Relaxed structures: amorphous Al67Si17Zr16 oxide

A learned potential made each cell by melting and quenching, and DFT then relaxed it at 0 K.

A cell of the glass, with its volume free (Al24O60Si6Zr6), relaxed in r2SCAN+rVV10:
96
Lattice="10.1999 0 0 0 10.1999 0 0 0 10.1999" pbc="T T T"
O 9.237 4.247 0.049
Zr 5.426 3.598 0.214
Si 8.902 5.811 0.15
Si 3.496 7.2 0.413
Zr 6.83 8.396 0.513
O 2.447 8.38 0.687
Al 4.608 0.808 0.774
O 7.534 6.419 0.792
O 0.055 6.412 0.923
O 6.222 1.902 1.015
Si 2.176 2.336 0.967
O 2.791 5.867 0.97
O 2.731 0.756 1.089
O 4.927 7.314 1.311
Al 9.356 2.406 1.525
O 3.569 3.1 1.498
O 0.388 9.21 1.452
O 0.851 2.44 1.841
O 5.29 4.802 2.038
Al 1.326 5.803 2.025
Al 2.052 9.533 2.053
O 7.089 9.368 2.353
O 8.875 0.969 2.524
O 8.036 3.272 2.515
O 4.823 0.654 2.562
Si 5.295 6.341 2.578
Zr 6.855 1.23 2.765
Al 9.646 9.643 2.828
Al 3.554 4.291 2.855
O 1.867 4.541 3.042
O 1.215 7.049 3.315
O 3.275 8.836 3.365
O 9.026 5.488 3.518
O 6.35 7.118 3.52
O 1.022 10.135 3.538
O 4.038 6.152 3.639
O 8.996 8.189 3.587
Si 8.162 4.194 3.869
Al 4.365 10.079 4.038
Al 2.74 7.321 4.143
Al 7.304 8.6 4.057
Al 9.93 6.745 4.334
O 4.035 3.443 4.387
O 6.674 4.688 4.456
O 6.383 2.039 4.561
O 5.97 9.698 4.717
Al 1.398 0.762 4.959
O 3.208 0.878 5.026
O 8.745 3.31 5.112
Al 5.598 3.524 5.229
O 8.628 10.169 5.217
O 1.215 2.514 5.274
Al 2.963 2.616 5.456
Zr 5.984 6.511 5.588
O 0.385 5.428 5.697
O 2.582 7.225 5.821
O 10.118 7.742 5.848
O 7.499 7.792 5.813
Al 0.012 3.73 5.908
Si 9.539 9.215 6.178
Zr 7.033 1.013 6.29
O 4.893 4.945 6.395
O 0.805 10.062 6.366
O 5.97 2.8 6.837
Al 1.273 6.585 6.764
O 4.855 7.494 6.896
O 3.092 2.578 7.216
O 7.192 5.74 7.184
O 5.629 0.234 7.46
O 8.806 9.089 7.624
O 0.084 3.476 7.695
Al 6.174 4.38 7.749
O 2.289 5.291 7.705
Al 3.959 6.029 7.727
Al 7.864 7.384 7.684
O 8.383 1.523 7.755
Al 1.721 9.501 7.84
Al 4.229 1.316 7.933
O 3.367 9.933 8.008
O 1.298 7.808 8.141
Al 1.846 3.623 8.179
Al 4.941 8.799 8.29
O 6.573 8.039 8.7
Al 8.818 3.052 8.894
O 4.841 4.85 8.895
O 9.084 6.706 8.939
Al 9.061 0.359 8.994
O 0.608 10.12 9.036
O 7.083 3.644 9.087
O 3.917 7.303 9.067
O 4.485 1.964 9.525
O 1.906 2.914 9.707
Zr 0.249 8.223 9.92
O 9.061 1.764 10.104
O 8.567 9.218 10.113
O 5.188 9.555 10.116

A cell of the glass, with its volume free (Al26O63Si6Zr6), relaxed in r2SCAN+rVV10:
101
Lattice="10.434 0 0 0 10.434 0 0 0 10.434" pbc="T T T"
Al 8.705 3.148 0.218
Al 2.463 5.228 0.278
O 4.23 0.934 0.457
O 1.65 1.46 0.637
O 8.273 1.473 0.681
O 10.406 3.187 0.664
O 0.524 8.136 0.822
Al 2.733 0.137 1.218
O 5.338 3.078 1.182
O 7.878 4.089 1.436
O 6.519 7.517 1.407
Al 0.414 6.519 1.501
O 9.039 9.777 1.464
O 3.671 8.899 1.62
Al 5.202 1.378 1.889
O 1.791 5.414 1.94
Al 0.574 1.917 1.975
Si 6.589 3.491 2.138
O 9.246 6.293 2.136
O 6.186 10.326 2.073
Al 0.115 9.143 2.295
O 1.272 0.05 2.531
Zr 7.478 6.452 2.832
O 3.803 1.036 2.939
Zr 5.225 8.677 2.909
Zr 7.952 0.365 2.979
O 6.683 2.093 2.97
O 9.542 1.764 3.079
O 0.793 7.628 3.101
O 6.299 4.688 3.188
O 1.083 3.216 3.3
Si 2.013 4.564 3.348
O 3.551 4.229 3.365
O 5.058 6.847 3.572
O 7.363 8.551 3.579
Al 4.822 5.183 3.963
O 9.681 9.573 3.965
Al 10.041 2.871 4.369
Si 3.908 0.613 4.514
O 1.511 5.594 4.517
Si 0.829 7.068 4.605
O 4.452 9.513 4.566
O 9.241 4.22 4.939
O 7.517 6.423 5.028
O 7.354 0.248 5.097
O 2.51 0.8 5.281
O 5.003 1.514 5.295
Zr 0.696 10.286 5.28
O 9.82 7.009 5.353
Zr 8.259 8.594 5.406
O 1.644 8.21 5.483
O 0.171 1.824 5.675
O 5.008 5.181 5.664
Al 8.842 5.474 6.01
Si 6.34 1.085 6.088
O 2.869 3.594 6.129
Al 6.209 6.354 6.306
O 9.498 9.786 6.575
O 6.739 8.122 6.704
O 6.934 2.397 6.777
Al 3.744 4.881 6.872
Zr 1.736 2.364 7.048
Al 2.228 7.824 7.13
O 7.285 5.208 7.202
O 2.431 6.063 7.25
O 5.894 0.02 7.381
O 1.273 10.428 7.352
O 4.863 6.843 7.455
O 3.482 9.042 7.494
O 9.672 5.604 7.639
Al 5.242 8.662 7.593
Al 9.968 0.384 8.028
Al 6.606 3.535 8.095
O 4.839 4.403 8.317
Al 0.909 5.687 8.278
O 0.906 7.657 8.274
O 1.404 3.961 8.392
Al 2.68 10.352 8.433
O 3.161 1.621 8.493
O 0.342 1.843 8.622
O 8.382 0.916 8.71
Al 8.215 5.691 8.775
Al 6.67 0.659 8.857
Al 4.99 6.058 9.042
O 5.872 2.188 9.161
O 8.058 3.919 9.201
O 5.256 8.393 9.427
O 9.966 9.818 9.543
O 6.621 6.182 9.561
O 8.713 7.318 9.572
Al 10.331 8.093 9.622
Al 4.233 2.428 9.89
Al 1.238 2.767 9.856
O 2.568 9.538 9.965
O 7.232 9.697 9.981
O 0.877 5.841 10.144
O 3.653 6.47 10.204
Al 6.977 7.87 10.165
Si 8.662 0.057 10.355
O 2.918 3.596 10.386
Al 3.753 8.302 10.401

A cell of the glass, with its volume free (Al24O62Si7Zr6), relaxed in r2SCAN+rVV10:
99
Lattice="10.2898 0 0 0 10.2898 0 0 0 10.2898" pbc="T T T"
O 1.706 2.669 0.226
O 4.116 3.793 0.223
O 5.155 6.547 0.238
Si 2.483 3.986 0.625
Al 5.264 8.321 0.579
O 1.973 0.003 0.864
O 8.445 2.614 0.942
Al 0.653 9.036 0.965
O 9.166 8.201 1.06
Al 8.306 0.875 1.202
O 9.743 5.392 1.506
O 3.932 8.826 1.521
Al 5.771 5.763 1.694
O 6.576 8.702 1.739
O 9.944 0.317 1.81
O 6.298 4.096 1.94
O 7.438 6.318 1.945
O 1.45 7.666 1.853
O 2.099 4.439 2.114
Si 7.931 7.853 2.08
Al 3.165 0.065 2.182
O 4.315 1.341 2.257
O 7.095 0.869 2.486
Zr 8.325 4.165 2.467
Al 3.095 7.73 2.668
O 4.625 6.576 2.754
Si 0.254 1.245 3.059
O 1.801 1.712 3.054
Zr 5.539 2.56 3.1
Zr 0.614 6.081 3.103
O 9.598 2.572 3.245
Al 6.8 9.735 3.502
Al 2.301 3.412 3.593
O 4.088 3.945 3.593
O 8.144 8.483 3.562
O 2.791 9.318 3.601
O 2.576 6.585 4.025
O 7.307 3.076 4.147
O 8.853 5.471 4.071
Al 4.278 5.63 4.217
O 1.028 4.505 4.269
O 10.108 0.427 4.405
O 0.244 7.651 4.461
O 5.339 9.816 4.541
O 6.24 5.611 4.708
O 7.618 0.093 5.071
Al 3.671 9.553 5.1
Zr 8.751 2.001 5.23
O 5.057 2.095 5.22
Si 7.782 5.799 5.274
O 2.522 3.079 5.44
Zr 9.352 9.069 5.543
Al 1.637 7.418 5.59
O 2.954 0.605 5.933
Al 6.098 0.642 5.912
O 3.325 8.059 5.936
O 4.163 5.346 5.97
O 8.193 7.225 6.031
Si 3.586 2.054 6.08
O 10.098 3.115 6.131
Al 1.207 4.247 6.052
Zr 5.78 4.165 6.546
O 7.713 4.714 6.509
O 1.357 5.957 6.525
O 0.79 8.734 6.638
O 7.15 1.818 6.814
O 9.546 0.785 6.895
Al 4.177 6.882 6.905
O 5.16 10.274 7.2
O 5.798 7.13 7.279
O 4.235 2.685 7.424
Al 7.369 7.588 7.637
Al 0.261 2.376 7.747
O 8.147 9.224 7.675
O 1.355 3.84 7.856
Al 8.159 0.858 8.068
Al 1.313 9.587 8.08
O 3.23 6.463 8.264
O 1.311 1.068 8.394
O 5.3 4.57 8.449
Al 1.543 5.616 8.365
O 2.983 9.349 8.536
Si 4.432 10.044 8.616
O 9.012 2.462 8.698
O 0.094 6.248 9.014
Al 4.867 2.826 9.148
O 7.984 7.28 9.291
O 6.549 2.397 9.43
O 4.031 1.188 9.45
Al 4.136 5.535 9.467
Al 8.82 8.837 9.45
O 0.291 9.074 9.471
O 5.511 9.23 9.465
Si 7.949 3.136 9.742
O 8.208 0.179 9.859
Al 2.261 1.183 9.872
O 7.951 4.704 9.907
O 2.35 5.306 10.019
Al 9.105 5.997 10.072

A cell of the glass, with its volume free (Al26O63Si6Zr6), relaxed in r2SCAN+rVV10:
101
Lattice="10.5534 0 0 0 10.5534 0 0 0 10.5534" pbc="T T T"
O 1.84 4.357 0.033
O 8.211 0.991 0.088
O 10.477 9.6 0.096
O 1.465 7.23 0.221
O 5.532 1.687 0.253
O 4.501 4.978 0.513
Al 7.365 8.257 0.561
Si 2.389 8.485 0.681
O 6.209 9.638 0.803
Al 9.353 1.936 0.992
O 7.852 4.41 0.995
O 3.828 8 1.344
O 3.589 2.696 1.497
Zr 0.863 5.285 1.525
Si 4.696 1.511 1.619
O 3.976 0.044 1.701
O 8.713 8.423 1.716
Al 10.315 9.507 1.838
O 1.665 9.306 1.918
Al 5.104 9.099 2.049
O 10.153 0.748 2.113
Zr 4.353 6.039 2.144
O 6.247 7.569 2.206
O 9.362 2.99 2.404
O 2.373 6.066 2.38
Si 8.432 4.346 2.492
O 1.288 3.58 2.676
O 9.556 5.544 2.863
O 5.395 1.783 3.041
Al 0.449 2.021 3.047
Al 2.923 3.064 3.102
Al 2.798 10.269 3.082
Al 7.73 8.056 3.168
O 2.201 1.362 3.311
O 4.136 4.326 3.596
O 7.275 4.275 3.617
O 10.091 9.195 3.628
O 4.598 9.524 3.759
O 7.225 9.63 3.767
O 4.265 6.847 4.224
O 7.815 1.613 4.355
O 2.275 9.176 4.422
Zr 6.274 2.733 4.6
O 8.198 7.103 4.564
Zr 8.899 0.063 4.737
O 10.429 1.668 4.721
Al 9.683 5.837 4.766
Al 0.68 8.641 4.825
O 10.514 4.289 4.945
Al 3.769 8.348 4.979
Al 4.379 5.343 5.143
Al 5.991 10.028 5.073
O 0.517 6.951 5.304
O 2.024 2.747 5.618
Si 0.422 2.928 5.621
O 5.442 1.041 5.788
O 4.667 3.638 5.98
O 10.528 9.704 6.04
O 2.872 5.332 6.139
O 5.886 5.7 6.121
Al 7.394 6.616 6.088
O 5.071 8.882 6.117
O 7.59 9.999 6.137
O 8.741 5.491 6.309
O 7.219 3.202 6.57
Al 3.021 3.647 6.683
Al 1.69 6.524 6.654
O 2.783 7.948 6.657
O 10.275 2.966 7.105
Al 8.721 3.916 7.09
Al 5.881 4.093 7.321
Al 5.188 1.136 7.539
O 7.315 7.701 7.497
Al 4.117 8.681 7.609
Si 0.125 9.743 7.646
Al 7.582 9.495 7.834
O 3.842 10.485 7.955
O 1.286 0.187 8.136
O 0.958 5.843 8.106
O 9.265 10.444 8.093
O 0.178 8.263 8.24
O 4.95 2.762 8.276
O 2.418 3.543 8.296
O 6.415 0.251 8.449
O 6.468 5.084 8.647
Al 6.295 6.829 8.749
O 8.899 4.181 8.789
O 4.855 7.731 8.805
Si 2.614 0.177 9.068
Zr 0.456 3.875 9.085
Al 0.409 6.958 9.371
O 7.845 9.189 9.633
Al 9.19 10.293 9.849
O 2.854 1.48 9.903
O 2.696 9.338 9.893
Zr 3.673 3.373 10.021
Al 8.127 5.187 10.018
Al 6.582 0.392 10.227
O 7.315 6.77 10.209
O 10.013 5.738 10.332
O 10.441 2.506 10.351

A cell of the glass, with its volume free (Al26O65Si7Zr6), relaxed in r2SCAN+rVV10:
104
Lattice="10.6013 0 0 0 10.6013 0 0 0 10.6013" pbc="T T T"
O 7.785 3.775 0.237
O 5.465 4.99 0.312
O 3.714 6.993 0.3
O 0.247 4.226 0.443
O 9.854 9.125 0.433
Al 8.21 8.206 0.73
O 6.621 9.178 0.67
O 1.84 1.838 0.751
O 4.32 0.162 0.938
O 7.734 6.429 0.872
O 2.387 9.03 1.003
Zr 5.928 3.305 1.373
O 0.748 6.886 1.506
O 6.833 1.51 1.591
Al 2.545 7.079 1.629
O 9.787 1.388 1.812
Al 6.097 10.476 1.815
Al 10.489 8.373 1.898
Al 0.614 5.095 2.017
Al 0.784 1.815 2.162
O 2.412 5.358 2.362
O 8.866 7.864 2.395
O 4.271 3.197 2.513
Al 8.303 1.311 2.628
Al 8.255 6.178 2.557
Zr 3.11 10.059 2.716
O 6.88 4.588 2.801
O 0.923 3.411 2.976
O 9.664 5.169 3.014
O 3.014 7.948 3.125
O 1.724 0.845 3.231
O 7.5 10.439 3.205
O 5.046 10.252 3.283
O 0.446 9.04 3.434
Zr 2.908 3.918 3.795
O 8.415 2.505 3.96
Si 6.382 5.145 4.207
O 7.286 6.522 4.185
O 4.772 5.511 4.27
Al 6.346 10.47 4.582
Zr 9.985 3.773 4.677
Al 2.313 8.245 4.67
O 2.721 9.927 4.84
Si 10.362 9.134 4.926
O 5.856 1.747 4.965
O 3.093 2.175 4.972
O 1.216 4.94 4.968
Al 1.719 0.903 5.102
O 8.925 8.585 5.219
O 0.476 2.287 5.338
O 6.092 8.834 5.392
Al 7.487 2.272 5.479
Al 7.485 7.743 5.498
O 6.819 4.296 5.563
O 0.838 8.028 5.629
O 0.1 10.545 5.624
Si 4.187 6.011 5.774
O 3.444 7.443 5.754
O 7.598 0.422 5.91
Al 4.438 1.787 6.02
O 3.404 4.676 6.121
O 8.889 2.774 6.483
Si 1.049 5.062 6.601
O 10.017 5.303 6.592
O 4.51 0.156 6.665
O 5.433 6.423 6.681
O 7.849 6.692 6.926
Zr 4.678 8.931 7.004
O 1.893 1.036 7.055
Al 6.731 5.321 7.103
Zr 10.369 1.624 7.279
O 1.392 3.707 7.417
Al 1.224 7.851 7.35
Si 7.438 0.182 7.519
O 4.5 2.809 7.463
O 1.698 6.233 7.477
O 2.468 9.037 7.701
Al 3.136 3.911 7.935
Al 9.322 6.437 7.861
O 6.613 9.419 7.862
O 8.936 0.055 8.12
O 6.787 1.51 8.107
O 10.298 7.913 8.175
Si 2.019 10.531 8.217
O 6.614 4.333 8.505
Al 5.793 2.773 8.68
O 3.854 5.29 8.789
O 0.545 10.439 8.823
O 10.25 2.627 9.181
O 8.892 5.417 9.211
O 4.665 8.86 9.158
Al 9.698 9.329 9.221
O 3.065 0.274 9.402
O 2.693 2.972 9.419
O 6.036 6.765 9.424
O 8.179 8.313 9.508
Al 6.421 8.551 9.487
Si 4.612 6.025 9.973
Al 1.131 2.958 10.141
Al 9.343 3.917 10.068
Al 7.183 5.382 10.111
O 5.086 2.395 10.251
Al 3.63 9.465 10.428
Al 3.465 1.682 10.474

A cell of the glass, with its volume free (Al24O60Si6Zr6), relaxed in r2SCAN+rVV10:
96
Lattice="10.2432 0 0 0 10.2432 0 0 0 10.2432" pbc="T T T"
Al 9.752 1.233 0.065
O 5.553 1.44 0.144
Al 6.391 8.191 0.055
O 4.76 4.411 0.239
O 3.117 6.612 0.273
O 7.705 9.4 0.256
Al 3.248 8.3 0.406
Al 9.008 4.252 0.698
Al 6.394 5.126 0.806
O 9.979 2.79 1.104
O 2.49 3.735 1.245
Al 3.594 5.37 1.401
O 0.296 8.438 1.637
O 9.166 0.506 1.666
Al 5.489 1.524 1.849
O 8.146 5.399 1.794
O 6.584 8.175 1.898
Si 7.677 9.588 1.891
O 5.261 5.812 2.097
O 2.852 8.72 2.119
O 6.263 3.039 2.2
O 3.841 1.353 2.422
O 6.624 0.411 2.611
O 1.332 0.944 2.555
Al 2.616 2.66 2.646
Al 1.411 7.476 2.699
O 2.635 6.162 2.778
Al 10.079 2.232 2.888
Al 10.142 9.818 2.924
Al 2.809 10.235 2.988
O 8.698 3.468 3.254
O 0.306 6.027 3.277
O 8.462 9.125 3.3
Si 7.11 3.247 3.535
O 1.144 3.315 3.503
O 3.616 3.917 3.514
Al 8.925 5.418 3.53
Zr 6.017 7.014 3.525
Al 1.748 4.987 3.74
O 0.892 8.744 4.069
O 9.657 0.966 4.212
O 6.331 4.537 4.22
O 7.882 6.712 4.254
O 5.553 8.64 4.527
Si 4.691 4.451 4.599
O 6.982 2.145 4.684
O 3.062 10.217 4.683
Zr 7.354 0.013 4.778
O 4.472 6.02 4.939
O 9.154 4.785 5.34
O 1.853 5.121 5.523
Si 0.947 8.588 5.734
O 5.62 0.496 5.796
O 4.552 3.5 5.879
Al 8.361 7.28 5.873
Al 10.051 1.201 5.952
Zr 4.199 9.357 5.987
O 2.429 8.023 6.061
Al 0.451 4.274 6.164
O 10.065 7.53 6.153
O 7.801 8.88 6.185
O 0.582 2.611 6.449
O 8.404 0.918 6.515
Zr 5.967 2.296 6.6
O 0.812 10.026 6.616
Zr 3.215 6.235 6.775
Al 8.244 4.719 6.891
O 7.377 6.231 6.975
O 4.674 7.672 7.142
O 7.452 3.327 7.433
O 9.846 4.976 7.643
O 3.457 0.263 8.005
O 4.714 5.413 7.999
O 1.774 6.232 8.127
Al 6.014 6.813 8.056
O 6.271 0.8 8.172
Zr 8.025 9.942 8.196
Al 1.682 0.181 8.528
O 5.205 2.929 8.458
O 6.755 8.417 8.495
O 2.725 3.803 8.798
Si 0.37 5.87 8.787
Si 4.276 4.15 8.96
Al 4.845 0.338 9.159
O 9.973 9.918 9.182
O 8.342 1.552 9.346
Al 6.816 2.438 9.314
O 9.83 7.139 9.353
O 1.182 1.637 9.554
O 1.956 9.022 9.655
O 6.347 6.477 9.856
Al 1.557 3.343 10.04
O 0.305 4.732 10.003
O 7.453 3.92 10.139
Al 0.295 8.516 10.124
O 4.768 9.076 10.146
